Relaxed point defects in KInGe4Se6S4 (C2221)

Each is one defect in a periodic cell, named by the atoms that it adds and removes. Nearby atoms may have rearranged, and its site needn't be the most stable one. Unless it was free, the lattice is the bulk crystal's, which may come from another functional.

Ge in place of one Se atom (Ge17In4K4S16Se23, charge -1, atomic moments summing to 0.6 μB), loosely relaxed in r2SCAN+rVV10:
64
Lattice="12.2817 0 0 0 -14.2094 0 6.1409 -7.1047 -10.7052" pbc="T T T"
Se 7.116 -14.168 -10.704
Ge 13.579 -7.371 -10.624
Ge 11.664 -8.945 -10.438
Ge 17.937 -15.964 -10.304
Se 12.876 -10.977 -10.271
Se 7.147 -17.745 -10.116
S 16.639 -12.005 -9.259
Se 16.587 -20.224 -9.234
S 10.526 -19.231 -9.002
Se 10.35 -13.549 -8.953
Ge 15.425 -13.851 -8.934
Ge 9.263 -6.84 -8.865
S 10.25 -8.823 -8.641
S 16.594 -15.721 -8.532
S 13.869 -8.123 -8.256
K 6.1 -9.303 -8.129
In 6.244 -18.995 -8.005
K 12.148 -16.359 -8.004
In 12.233 -11.975 -8
Ge 15.177 -6.504 -7.461
S 8.023 -15.757 -7.344
Ge 9.126 -13.842 -7.017
Se 14.125 -13.549 -7.042
Se 7.883 -6.561 -7.005
S 14.034 -4.676 -6.908
S 7.878 -12.031 -6.682
Se 11.494 -10.73 -5.871
Ge 12.906 -8.815 -5.915
Se 5.367 -17.902 -5.799
Se 4.336 -7.263 -5.712
Ge 6.697 -16.005 -5.568
Se 11.317 -7.057 -5.468
Se 5.182 -14.245 -5.207
Se 10.667 -14.156 -5.227
Ge 12.819 -5.3 -5.104
Ge 6.682 -12.471 -4.831
Se 11.477 -3.405 -4.832
Se 5.317 -10.589 -4.744
S 13.974 -9.264 -3.887
S 7.92 -16.422 -3.727
Se 14.131 -14.741 -3.676
Se 8.046 -7.98 -3.677
Ge 2.972 -7.481 -3.733
Ge 9.167 -14.596 -3.439
S 14.211 -5.532 -3.367
S 7.985 -12.738 -3.015
K 6.269 -5.024 -2.74
In 12.377 -2.216 -2.704
K 12.357 -11.953 -2.623
In 6.118 -9.411 -2.56
S 10.423 -5.64 -2.194
S 4.395 -12.696 -1.923
Ge 3.177 -14.547 -1.767
Se 4.308 -7.658 -1.831
Ge 9.331 -7.559 -1.799
Se 10.498 -14.959 -1.581
S 4.287 -2.254 -1.589
S 10.6 -9.352 -1.435
Se 0.851 -3.487 -0.554
Ge 11.717 -5.333 -0.398
Se 6.848 -10.506 -0.342
Ge 5.745 -12.605 -0.072
Se 1.611 -14.185 0.001
Se 7.798 -7.151 -0.032

Ge in place of one K atom (Ge17In4K3S16Se24, charge +1), relaxed in r2SCAN+rVV10:
64
Lattice="12.2817 0 0 0 -14.2094 0 6.1409 -7.1047 -10.7052" pbc="T T T"
Se 13.882 -14.201 -10.675
Se 7.061 -14.091 -10.653
Se 7.712 -21.183 -10.641
Ge 17.847 -15.882 -10.344
Ge 11.665 -8.925 -10.318
Se 6.901 -17.811 -10.237
Se 13.038 -10.789 -10.185
S 10.554 -19.109 -9.115
S 16.61 -11.972 -9.087
Se 10.433 -13.566 -9.05
Se 16.727 -6.609 -9.05
Ge 15.394 -13.818 -8.873
Ge 9.337 -6.71 -8.86
Ge 6.443 -8.402 -8.797
S 16.52 -15.732 -8.556
S 10.304 -8.679 -8.551
In 6.122 -18.919 -8.052
K 12.367 -16.355 -8.075
In 12.254 -12.006 -8.005
S 8.037 -15.8 -7.486
S 14.234 -8.793 -7.495
Ge 9.142 -13.876 -7.145
Ge 15.39 -6.94 -7.095
Se 7.787 -6.615 -7.105
Se 14.097 -13.548 -6.969
S 14.207 -5.056 -6.96
S 7.912 -12.052 -6.889
Se 5.331 -17.88 -5.851
Se 11.426 -10.725 -5.895
Ge 6.703 -15.98 -5.707
Ge 12.883 -8.918 -5.709
Se 10.674 -14.264 -5.355
Se 11.428 -7.095 -5.378
Se 5.211 -14.211 -5.324
Se 4.621 -7.19 -5.307
Ge 12.988 -5.365 -5.071
Ge 6.735 -12.435 -5.018
Se 11.618 -3.481 -4.987
Se 5.366 -10.569 -4.847
S 7.889 -16.427 -3.851
S 14.064 -9.313 -3.84
Se 14.077 -14.893 -3.703
Se 7.997 -7.772 -3.677
Ge 9.132 -14.601 -3.577
Ge 3.04 -7.497 -3.534
S 8.052 -12.681 -3.218
S 1.979 -5.543 -3.244
K 12.072 -12.011 -2.783
In 6.161 -9.387 -2.687
In 12.242 -2.317 -2.748
K 6.146 -4.966 -2.643
S 10.359 -5.464 -2.077
S 4.096 -12.676 -2.027
Ge 3.092 -14.661 -1.827
Ge 9.263 -7.398 -1.775
Se 10.405 -15.001 -1.677
Se 4.296 -7.853 -1.624
S 10.536 -9.202 -1.504
S 4.264 -2.271 -1.432
Se 6.939 -10.595 -0.494
Se 0.738 -3.355 -0.469
Ge 5.55 -12.45 -0.329
Ge 11.635 -5.245 -0.248
Se 7.012 -0.048 -0.015

Ge in place of one In atom (Ge17In3K4S16Se24, charge +1), relaxed in r2SCAN+rVV10:
64
Lattice="12.2817 0 0 0 -14.2094 0 6.1409 -7.1047 -10.7052" pbc="T T T"
Se 7.014 -14.305 -10.648
Ge 11.647 -8.888 -10.306
Ge 17.767 -16.041 -10.222
Se 13.156 -10.66 -10.126
Se 6.975 -17.873 -9.904
S 10.406 -19.146 -9.258
S 16.564 -12.105 -9.218
Se 10.421 -13.419 -9.066
Ge 9.178 -6.761 -8.989
Se 16.659 -6.091 -8.962
Ge 15.319 -13.92 -8.902
S 16.422 -15.82 -8.473
S 10.296 -8.636 -8.521
Ge 6.189 -19.061 -7.994
K 12.1 -16.414 -7.983
In 12.315 -11.941 -8.041
K 5.926 -9.377 -8.007
S 14.32 -8.505 -7.552
S 8.189 -15.709 -7.526
Ge 9.208 -13.754 -7.121
Se 7.872 -6.292 -7.067
Se 14.054 -13.59 -6.996
Ge 15.365 -6.594 -7.04
S 7.903 -11.978 -6.825
S 14.118 -4.784 -6.741
Se 5.491 -17.906 -6.023
Se 11.555 -10.683 -5.908
Ge 6.847 -15.967 -5.779
Ge 12.956 -8.826 -5.787
Se 5.258 -14.281 -5.392
Se 11.422 -7.088 -5.407
Se 10.718 -14.14 -5.316
Se 4.621 -7.038 -5.289
Ge 6.704 -12.456 -4.987
Ge 12.873 -5.303 -4.936
Se 5.244 -10.649 -4.82
Se 11.394 -3.516 -4.758
S 7.976 -16.414 -3.893
S 14.127 -9.273 -3.925
Se 14.097 -15.03 -3.704
Se 8.037 -7.981 -3.706
Ge 9.164 -14.549 -3.55
Ge 3.042 -7.439 -3.537
S 8.009 -12.671 -3.189
S 1.906 -5.556 -3.146
K 12.35 -12.042 -2.763
In 6.1 -9.427 -2.687
In 12.223 -2.3 -2.618
K 6.316 -4.99 -2.546
S 4.151 -12.743 -2.176
S 10.365 -5.737 -2.158
Ge 3.074 -14.665 -1.797
Ge 9.26 -7.64 -1.765
Se 10.409 -14.884 -1.62
Se 4.302 -7.825 -1.634
S 10.489 -9.474 -1.374
S 4.311 -2.273 -1.438
Se 6.846 -10.589 -0.484
Se 0.712 -3.538 -0.457
Ge 5.481 -12.467 -0.4
Ge 11.64 -5.433 -0.351
Se 7.696 -7.207 -0.016
Se 1.504 -0.063 -0.039
Se 6.991 -0.009 -0.012

Ge in place of one In atom (Ge17In3K4S16Se24, charge -1), loosely relaxed in r2SCAN+rVV10:
64
Lattice="12.2817 0 0 0 -14.2094 0 6.1409 -7.1047 -10.7052" pbc="T T T"
Se 13.846 -14.257 -10.694
Se 6.877 -17.979 -10.575
Se 13.151 -7.097 -10.604
Ge 17.829 -16.099 -10.516
Ge 11.616 -8.838 -10.162
Se 13.042 -10.696 -10.008
S 10.411 -19 -9.345
S 16.607 -12.153 -9.097
Se 10.417 -13.613 -9.042
Ge 9.121 -6.57 -8.961
Se 16.628 -6.454 -9.024
Ge 15.41 -14.026 -8.907
S 16.541 -15.947 -8.648
S 10.231 -8.479 -8.433
Ge 5.903 -18.714 -8.182
K 12.169 -16.514 -8.036
In 12.265 -12.078 -7.957
K 6.324 -9.128 -7.935
S 14.212 -8.608 -7.478
S 8.044 -15.937 -7.368
Se 7.777 -6.001 -7.171
Ge 9.117 -13.994 -7.148
Ge 15.354 -6.71 -7.122
Se 14.076 -13.751 -7.014
S 7.894 -12.146 -6.919
S 14.1 -4.889 -6.796
Se 11.464 -10.733 -5.877
Ge 12.853 -8.853 -5.728
Ge 6.75 -16.146 -5.499
Se 10.707 -14.228 -5.386
Se 5.477 -3.82 -5.371
Se 5.263 -14.312 -5.317
Se 4.546 -7.095 -5.292
Se 11.363 -7.07 -5.336
Ge 6.727 -12.506 -5.03
Ge 12.891 -5.319 -4.952
Se 5.379 -10.598 -4.904
Se 11.473 -3.475 -4.793
S 14.013 -9.277 -3.853
S 8.027 -16.337 -3.654
Se 14.231 -15.135 -3.701
Se 7.884 -7.65 -3.715
Ge 9.236 -14.499 -3.53
Ge 3.012 -7.483 -3.534
S 8.098 -12.597 -3.262
S 1.909 -5.569 -3.153
K 12.548 -12.124 -2.92
In 6.143 -9.366 -2.733
In 12.264 -2.28 -2.612
K 6.141 -4.932 -2.351
S 4.268 -12.767 -2.223
S 10.316 -5.504 -2.073
Ge 3.15 -14.662 -1.78
Ge 9.21 -7.431 -1.822
Se 10.578 -14.719 -1.656
S 10.434 -9.263 -1.661
Se 4.255 -7.915 -1.624
S 4.355 -2.266 -1.327
Se 6.955 -10.599 -0.579
Ge 5.533 -12.442 -0.408
Se 0.693 -3.465 -0.396
Ge 11.646 -5.379 -0.276
Se 1.553 -14.189 -0.09
Se 0.873 -7.159 -0.017

In in place of one S atom (Ge16In5K4S15Se24, charge +1), relaxed in r2SCAN+rVV10:
64
Lattice="12.2817 0 0 0 -14.2094 0 6.1409 -7.1047 -10.7052" pbc="T T T"
Se 13.198 -21.168 -10.667
Se 13.845 -14.24 -10.678
Se 7.83 -7.339 -10.645
Ge 17.86 -16.073 -10.268
Se 7.129 -17.827 -10.138
Ge 11.57 -8.549 -10.077
Se 12.911 -10.523 -9.989
In 9.128 -10.618 -9.544
S 10.409 -19.203 -9.206
S 16.576 -12.134 -9.173
Se 10.461 -13.403 -9.027
Ge 9.578 -7.062 -9.021
Se 16.648 -6.232 -9.049
Ge 15.37 -13.978 -8.875
S 16.524 -15.854 -8.485
In 6.474 -19.233 -8.024
K 12.05 -16.44 -8.002
In 12.376 -11.924 -7.892
K 5.54 -9.292 -7.921
S 8.166 -15.688 -7.514
S 14.279 -8.48 -7.529
Ge 9.17 -13.745 -7.107
Se 8.151 -6.917 -7.144
Ge 15.358 -6.539 -7.147
Se 14.082 -13.65 -6.966
S 7.855 -11.965 -6.828
S 14.104 -4.722 -6.842
Se 11.461 -10.563 -5.904
Se 5.718 -18 -5.831
Ge 12.937 -8.758 -5.756
Ge 6.886 -15.99 -5.707
Se 11.397 -7.013 -5.493
Se 10.739 -14.045 -5.35
Se 5.284 -14.292 -5.33
Se 4.575 -6.961 -5.348
Ge 6.673 -12.43 -4.951
Ge 12.857 -5.223 -5.041
Se 5.21 -10.621 -4.794
Se 11.333 -3.474 -4.819
S 14.103 -9.161 -3.886
S 8.082 -16.288 -3.826
Se 14.199 -15.031 -3.751
Se 8.03 -7.892 -3.704
Ge 3.03 -7.311 -3.572
Ge 9.223 -14.405 -3.54
S 8.05 -12.535 -3.195
S 1.845 -5.45 -3.214
In 12.214 -2.18 -2.758
K 12.477 -11.929 -2.683
In 6.07 -9.308 -2.715
K 6.455 -4.849 -2.568
S 10.328 -5.678 -2.151
S 4.16 -12.672 -2.149
Ge 3.117 -14.625 -1.815
Ge 9.239 -7.592 -1.752
Se 4.31 -7.648 -1.677
Se 10.531 -14.706 -1.649
S 10.488 -9.411 -1.395
S 4.446 -2.143 -1.321
Se 6.78 -10.432 -0.485
Se 0.486 -3.406 -0.469
Ge 5.491 -12.353 -0.37
Ge 11.603 -5.445 -0.343
Se 0.898 -7.149 -0.002

In in place of one S atom (Ge16In5K4S15Se24, charge +3), loosely relaxed in r2SCAN+rVV10:
64
Lattice="12.2817 0 0 0 -14.2094 0 6.1409 -7.1047 -10.7052" pbc="T T T"
Se 13.866 -14.208 -10.68
Ge 11.965 -8.924 -10.591
Se 7.812 -7.25 -10.553
Ge 17.811 -15.989 -10.342
Se 13.272 -10.808 -10.325
Se 6.919 -17.869 -10.199
S 10.632 -19.076 -9.196
S 16.646 -12.038 -9.223
Se 10.358 -13.479 -9.135
Se 16.55 -6.449 -9.079
Ge 15.417 -13.858 -8.894
Ge 9.185 -6.488 -8.847
S 16.499 -15.777 -8.539
In 12.325 -12.077 -8.22
In 6.035 -19.002 -8.055
K 12.215 -16.274 -8.013
K 6.008 -9.406 -8.015
In 11.21 -8.209 -7.94
S 8.093 -15.754 -7.515
S 13.983 -8.603 -7.503
Ge 9.174 -13.829 -7.151
Ge 15.251 -6.705 -7.188
Se 14.125 -13.459 -6.984
S 13.976 -4.909 -6.951
Se 7.974 -6.28 -6.925
S 7.936 -12.002 -6.848
Se 11.223 -10.489 -6.346
Se 5.355 -17.867 -5.849
Ge 6.755 -15.984 -5.738
Ge 12.906 -8.986 -5.546
Se 5.244 -14.221 -5.367
Se 10.73 -14.144 -5.357
Se 4.459 -7.197 -5.424
Se 11.335 -7.173 -5.335
Ge 12.858 -5.282 -5.056
Ge 6.741 -12.446 -4.994
Se 11.448 -3.462 -4.877
Se 5.313 -10.615 -4.814
S 7.946 -16.402 -3.882
S 14.078 -9.461 -3.774
Se 7.99 -7.799 -3.71
Se 14.078 -14.9 -3.631
Ge 9.176 -14.576 -3.584
Ge 2.995 -7.524 -3.58
S 8.07 -12.666 -3.205
S 14.076 -5.672 -3.24
K 6.189 -4.979 -2.758
In 6.158 -9.359 -2.714
In 12.232 -2.314 -2.657
K 12.022 -12.108 -2.503
S 4.2 -12.673 -2.152
S 10.368 -5.581 -2.165
Ge 3.103 -14.567 -1.765
Ge 9.241 -7.467 -1.787
Se 4.267 -7.832 -1.685
Se 10.374 -14.992 -1.633
S 10.451 -9.308 -1.476
S 4.271 -2.246 -1.372
Se 6.958 -10.524 -0.513
Se 0.828 -3.531 -0.544
Ge 5.577 -12.377 -0.438
Ge 11.694 -5.374 -0.373
Se 7.149 -14.131 -0.073
Se 0.914 -7.142 -0.012

In in place of one S atom (Ge16In5K4S15Se24, charge -3), relaxed in r2SCAN+rVV10:
64
Lattice="12.2817 0 0 0 -14.2094 0 6.1409 -7.1047 -10.7052" pbc="T T T"
Se 12.937 -21.186 -10.679
Se 14.015 -14.136 -10.617
Se 7.76 -7.19 -10.643
Se 13.035 -10.786 -10.385
Ge 11.636 -8.891 -10.4
Ge 17.925 -16.04 -10.279
Se 7.018 -17.916 -10.056
S 16.906 -12.014 -9.252
Se 16.328 -6.239 -9.108
Ge 15.563 -13.73 -8.878
Se 10.59 -13.626 -8.941
Ge 9.4 -6.941 -8.759
S 10.233 -9.11 -8.687
S 16.632 -15.668 -8.476
In 10.368 -18.559 -8.217
K 5.505 -9.164 -8.15
In 12.325 -11.806 -8.101
In 6.088 -19.351 -8.008
K 12.993 -16.139 -7.993
S 14.205 -8.704 -7.576
S 13.055 -5.015 -7.522
S 8.078 -15.749 -7.437
Ge 9.245 -13.876 -7.059
Se 14.324 -13.192 -7.002
Se 7.684 -6.951 -7.041
Ge 15.096 -6.53 -7.021
S 7.974 -12.077 -6.811
Se 5.4 -17.92 -5.876
Se 11.633 -10.883 -5.772
Ge 12.914 -8.921 -5.814
Ge 6.731 -16.018 -5.672
Se 11.253 -7.276 -5.362
Ge 12.604 -5.322 -5.364
Se 5.25 -14.24 -5.253
Se 4.907 -7.305 -5.308
Se 10.729 -14.202 -5.241
Ge 6.778 -12.46 -4.929
Se 5.521 -10.505 -4.899
Se 11.324 -3.413 -4.879
S 14.08 -9.168 -3.906
S 7.929 -16.442 -3.813
Ge 3.145 -7.381 -3.793
S 14.252 -5.414 -3.813
Se 14.066 -14.896 -3.714
Se 7.966 -7.661 -3.576
Ge 9.174 -14.615 -3.48
S 8.066 -12.714 -3.118
K 5.961 -4.961 -2.781
In 6.055 -9.245 -2.651
In 12.292 -2.33 -2.708
K 12.63 -12.013 -2.536
S 4.078 -12.567 -2.173
S 10.514 -5.64 -2.149
Ge 3.072 -14.505 -1.791
Se 4.16 -7.694 -1.68
Ge 9.342 -7.511 -1.734
Se 10.459 -14.992 -1.586
S 4.371 -2.111 -1.64
S 10.525 -9.382 -1.385
Se 6.914 -10.56 -0.632
Se 0.982 -3.532 -0.598
Ge 11.898 -5.396 -0.427
Ge 5.173 -12.207 -0.117
Se 1.053 -7.219 -0.064

In in place of one S atom (Ge16In5K4S15Se24, charge +2, atomic moments summing to 0.7 μB), loosely relaxed in r2SCAN+rVV10:
64
Lattice="12.2817 0 0 0 -14.2094 0 6.1409 -7.1047 -10.7052" pbc="T T T"
Se 13.881 -14.253 -10.674
Ge 11.943 -8.955 -10.49
Se 7.821 -7.232 -10.51
Se 13.334 -10.821 -10.408
Ge 17.823 -15.99 -10.349
Se 6.93 -17.858 -10.178
S 10.533 -19.001 -9.193
S 16.661 -12.045 -9.207
Se 10.372 -13.492 -9.139
Se 16.54 -6.414 -9.086
Ge 15.423 -13.864 -8.895
Ge 9.223 -6.548 -8.735
S 16.518 -15.774 -8.545
In 12.381 -12.062 -8.318
K 12.215 -16.318 -8.051
K 6.039 -9.339 -8.055
In 6.029 -18.98 -8.029
In 11.11 -8.301 -7.998
S 8.081 -15.743 -7.511
S 14.006 -8.608 -7.531
Ge 9.188 -13.829 -7.153
Ge 15.245 -6.71 -7.202
Se 14.109 -13.476 -7.002
S 7.948 -11.999 -6.868
Se 7.893 -6.226 -6.879
S 13.978 -4.909 -6.936
Se 11.253 -10.517 -6.388
Se 5.27 -17.799 -5.858
Ge 6.723 -15.965 -5.742
Ge 12.912 -8.979 -5.595
Se 5.238 -14.184 -5.37
Se 10.733 -14.149 -5.354
Se 4.454 -7.189 -5.427
Se 11.34 -7.185 -5.349
Ge 12.85 -5.298 -5.05
Ge 6.754 -12.428 -5.006
Se 11.457 -3.464 -4.867
Se 5.347 -10.581 -4.844
S 7.925 -16.396 -3.897
S 14.068 -9.468 -3.809
Se 7.978 -7.803 -3.699
Se 14.089 -14.871 -3.593
Ge 9.167 -14.578 -3.589
Ge 2.987 -7.537 -3.591
S 8.075 -12.659 -3.217
S 14.076 -5.682 -3.236
K 6.159 -4.951 -2.785
In 6.156 -9.382 -2.694
In 12.254 -2.294 -2.657
K 12.083 -12.154 -2.425
S 10.361 -5.581 -2.151
S 4.203 -12.682 -2.111
Ge 9.244 -7.479 -1.787
Ge 3.119 -14.586 -1.703
Se 4.258 -7.842 -1.693
Se 10.357 -15.01 -1.638
S 10.478 -9.308 -1.493
S 4.341 -2.236 -1.421
Se 6.95 -10.545 -0.508
Se 0.827 -3.522 -0.538
Ge 5.55 -12.395 -0.363
Ge 11.697 -5.367 -0.368
Se 7.138 -14.136 -0.064
Se 0.918 -7.135 -0.013

In in place of one S atom (Ge16In5K4S15Se24, charge -2, atomic moments summing to 0.6 μB), loosely relaxed in r2SCAN+rVV10:
64
Lattice="12.2817 0 0 0 -14.2094 0 6.1409 -7.1047 -10.7052" pbc="T T T"
Se 13.998 -14.135 -10.652
Se 7.738 -7.174 -10.661
Se 12.85 -21.121 -10.568
Ge 11.594 -8.871 -10.355
Ge 17.925 -16.035 -10.295
Se 13.049 -10.725 -10.327
Se 7.004 -17.93 -10.089
S 16.886 -12.022 -9.267
Se 16.348 -6.236 -9.119
Se 10.594 -13.643 -8.959
Ge 15.548 -13.74 -8.902
Ge 9.349 -6.953 -8.762
S 10.16 -9.114 -8.667
S 16.618 -15.677 -8.503
K 5.669 -9.203 -8.268
In 10.533 -18.703 -8.13
In 12.323 -11.84 -8.098
In 6.098 -19.275 -7.998
K 12.985 -16.135 -8.014
S 14.171 -8.709 -7.556
S 8.112 -15.788 -7.444
S 13.333 -5.005 -7.334
Ge 9.256 -13.895 -7.074
Ge 15.128 -6.632 -7.123
Se 14.323 -13.216 -7.011
Se 7.654 -6.903 -7.029
S 7.995 -12.081 -6.841
Se 5.391 -17.894 -5.862
Se 11.6 -10.877 -5.787
Ge 12.866 -8.917 -5.782
Ge 6.744 -16.002 -5.684
Se 4.701 -7.24 -5.425
Se 11.243 -7.232 -5.37
Se 5.257 -14.217 -5.306
Se 10.733 -14.205 -5.244
Ge 12.65 -5.327 -5.222
Ge 6.788 -12.447 -4.97
Se 5.489 -10.513 -4.937
Se 11.358 -3.412 -4.862
S 14.039 -9.195 -3.884
S 7.927 -16.42 -3.815
Se 14.069 -14.903 -3.722
Ge 3.081 -7.407 -3.736
Se 8.02 -7.716 -3.635
S 14.23 -5.442 -3.633
Ge 9.159 -14.586 -3.491
S 8.036 -12.692 -3.131
In 6.125 -9.302 -2.697
K 6.073 -4.928 -2.734
In 12.279 -2.288 -2.68
K 12.552 -12.051 -2.564
S 4.056 -12.56 -2.203
S 10.508 -5.649 -2.162
Ge 3.067 -14.502 -1.801
Se 4.248 -7.71 -1.732
Ge 9.338 -7.52 -1.75
Se 10.427 -14.957 -1.585
S 4.379 -2.094 -1.616
S 10.529 -9.382 -1.403
Se 6.909 -10.573 -0.633
Se 0.961 -3.524 -0.587
Ge 11.891 -5.403 -0.433
Ge 5.097 -12.143 -0.144
Se 1.06 -7.218 -0.067

In in place of one Se atom (Ge16In5K4S16Se23, charge +1), loosely relaxed in r2SCAN+rVV10:
64
Lattice="12.2817 0 0 0 -14.2094 0 6.1409 -7.1047 -10.7052" pbc="T T T"
Se 13.772 -14.228 -10.697
Ge 11.46 -8.473 -10.48
Se 13.097 -10.212 -10.326
Ge 17.775 -15.961 -10.235
Se 6.948 -17.787 -10.114
S 16.518 -11.942 -9.367
Se 10.385 -13.298 -9.172
S 10.374 -19.263 -9.09
Ge 15.33 -13.778 -8.945
Se 16.739 -6.449 -8.929
Ge 9.043 -6.819 -8.844
S 10.239 -8.677 -8.621
S 16.453 -15.651 -8.454
In 12.278 -11.7 -8.266
K 12.262 -16.369 -8.071
In 6.257 -18.968 -7.936
K 6.062 -9.455 -7.935
S 14.272 -8.528 -7.56
S 8.103 -15.639 -7.548
Ge 9.215 -13.715 -7.2
Se 14.054 -13.255 -7.095
Ge 15.443 -6.708 -7.009
Se 7.848 -6.543 -6.893
S 14.229 -4.862 -6.766
S 7.963 -11.931 -6.739
Se 11.481 -10.664 -6.008
Se 5.39 -17.778 -5.83
Ge 12.901 -8.847 -5.802
Ge 6.831 -15.944 -5.728
Se 10.814 -14.142 -5.478
Se 11.425 -7.075 -5.429
Se 5.294 -14.236 -5.273
Se 4.669 -7.152 -5.239
Ge 12.961 -5.364 -4.975
Ge 6.754 -12.45 -4.915
Se 11.508 -3.541 -4.853
Se 5.313 -10.653 -4.691
S 14.115 -9.375 -3.986
S 8.106 -16.422 -3.935
Se 14.012 -14.801 -3.808
Ge 9.318 -14.573 -3.702
Se 7.911 -8.109 -3.595
Ge 3.073 -7.586 -3.514
S 8.14 -12.755 -3.166
S 1.952 -5.67 -3.156
K 12.252 -11.853 -2.772
In 12.384 -2.338 -2.761
K 6.164 -4.975 -2.628
In 6.116 -9.637 -2.421
S 10.294 -5.689 -2.242
S 4.126 -12.677 -2.06
Se 10.622 -14.811 -1.781
Ge 2.915 -14.526 -1.849
Ge 9.186 -7.573 -1.748
S 4.229 -2.092 -1.588
Se 4.232 -8.013 -1.537
S 10.391 -9.397 -1.32
Se 0.767 -3.519 -0.576
Ge 11.613 -5.362 -0.462
Se 6.944 -11.126 -0.357
Ge 5.328 -12.891 -0.19
In 8.368 -14.2 -0.021
Se 0.839 -7.102 0
Se 1.421 -0.008 0

In in place of one Se atom (Ge16In5K4S16Se23, charge +3), relaxed in r2SCAN+rVV10:
64
Lattice="12.2817 0 0 0 -14.2094 0 6.1409 -7.1047 -10.7052" pbc="T T T"
Ge 11.703 -9.029 -10.452
Se 6.938 -17.848 -10.272
Ge 17.816 -15.97 -10.348
Se 13.164 -10.8 -10.295
S 16.597 -12.045 -9.215
Se 16.417 -6.374 -9.137
S 10.607 -19.212 -9.027
Se 10.392 -13.446 -9.031
Ge 15.379 -13.878 -8.9
Ge 9.243 -6.799 -8.918
S 16.487 -15.782 -8.556
S 10.583 -8.583 -8.611
In 6.173 -18.987 -8.115
In 12.307 -11.966 -8.034
K 12.242 -16.29 -7.879
K 5.942 -9.464 -7.866
S 14.127 -8.544 -7.621
S 8.063 -15.713 -7.5
Ge 9.163 -13.807 -7.09
Ge 15.256 -6.68 -7.128
Se 7.861 -6.529 -7.082
Se 14.129 -13.497 -6.981
S 14.036 -4.855 -6.83
S 7.953 -11.985 -6.645
Se 11.38 -10.653 -6.003
Se 5.334 -17.879 -5.937
Ge 12.818 -8.833 -5.801
Ge 6.714 -16.004 -5.747
Se 4.56 -7.128 -5.43
Se 11.333 -7.071 -5.36
Se 5.183 -14.262 -5.326
Se 10.719 -14.189 -5.296
Ge 12.856 -5.323 -4.968
Ge 6.666 -12.501 -4.883
Se 11.484 -3.442 -4.765
Se 5.241 -10.673 -4.691
S 14.086 -9.326 -4.019
S 7.915 -16.478 -3.897
Se 8.017 -7.822 -3.734
Se 14.03 -14.818 -3.641
Ge 9.143 -14.66 -3.605
Ge 3.027 -7.507 -3.614
S 1.932 -5.595 -3.217
S 7.998 -12.807 -3.063
K 12.121 -11.864 -2.822
K 6.111 -5.025 -2.83
In 6.177 -9.321 -2.686
In 12.361 -2.356 -2.6
S 4.409 -12.7 -2.104
S 10.358 -5.537 -2.141
Ge 3.117 -14.526 -1.796
Ge 9.247 -7.44 -1.8
Se 4.27 -7.845 -1.675
S 4.515 -2.072 -1.678
Se 10.281 -14.952 -1.581
S 10.441 -9.285 -1.471
Se 7.016 -10.513 -0.417
Se 0.794 -3.466 -0.415
Ge 5.491 -12.223 -0.255
Ge 11.679 -5.353 -0.345
In 7.97 -14.156 -0.111
Se 0.908 -7.112 -0.003
Se 7.688 -7.096 -0.003
Se 1.635 -0.008 -0.01

In in place of one Se atom (Ge16In5K4S16Se23, charge -1), loosely relaxed in r2SCAN+rVV10:
64
Lattice="12.2817 0 0 0 -14.2094 0 6.1409 -7.1047 -10.7052" pbc="T T T"
In 14.006 -7.275 -10.656
Ge 17.848 -15.962 -10.342
Se 6.983 -17.8 -10.157
Se 12.904 -10.855 -10.18
Ge 11.635 -8.756 -10.215
S 10.61 -19.31 -9.164
S 16.655 -11.999 -9.199
Se 10.357 -13.537 -9.03
Se 16.642 -6.346 -9.041
Ge 15.403 -13.83 -8.916
Ge 9.249 -6.813 -8.883
S 16.54 -15.728 -8.55
S 10.046 -8.856 -8.514
K 12.109 -16.45 -8.143
K 6.485 -9.319 -8.079
In 6.206 -18.987 -7.967
In 12.259 -12.012 -8.034
S 14.147 -8.57 -7.62
S 8.009 -15.784 -7.411
Ge 15.334 -6.714 -7.162
Ge 9.133 -13.879 -7.106
Se 14.093 -13.604 -7.023
Se 7.97 -6.377 -6.973
S 14.082 -4.888 -6.913
S 7.912 -12.056 -6.757
Se 5.327 -17.842 -5.781
Se 11.542 -10.794 -5.838
Ge 12.835 -8.858 -5.804
Ge 6.706 -15.981 -5.607
Se 10.708 -14.201 -5.353
Se 4.559 -7.109 -5.385
Se 11.319 -7.103 -5.441
Se 5.208 -14.208 -5.246
Ge 12.827 -5.332 -5.096
Ge 6.709 -12.438 -4.896
Se 5.401 -10.515 -4.853
Se 11.455 -3.464 -4.913
S 14.067 -9.263 -3.965
S 7.966 -16.403 -3.786
Se 14.13 -14.891 -3.727
Se 7.953 -7.733 -3.677
Ge 9.216 -14.571 -3.557
Ge 2.991 -7.429 -3.619
S 14.137 -5.534 -3.298
S 8.054 -12.703 -3.108
In 12.369 -2.304 -2.759
K 12.588 -11.997 -2.619
In 6.117 -9.326 -2.638
K 6.058 -4.896 -2.568
S 10.389 -5.566 -2.157
S 4.057 -12.554 -2.13
Ge 3.126 -14.539 -1.797
Ge 9.265 -7.472 -1.79
Se 10.559 -14.901 -1.697
Se 4.216 -7.762 -1.691
S 10.525 -9.293 -1.502
S 4.339 -2.155 -1.492
Se 0.823 -3.483 -0.552
Se 6.793 -10.471 -0.495
Ge 5.672 -12.649 -0.45
Ge 11.694 -5.323 -0.365
Se 1.556 -14.188 -0.001
Se 0.925 -7.086 0
Se 7.761 -7.092 -0.002
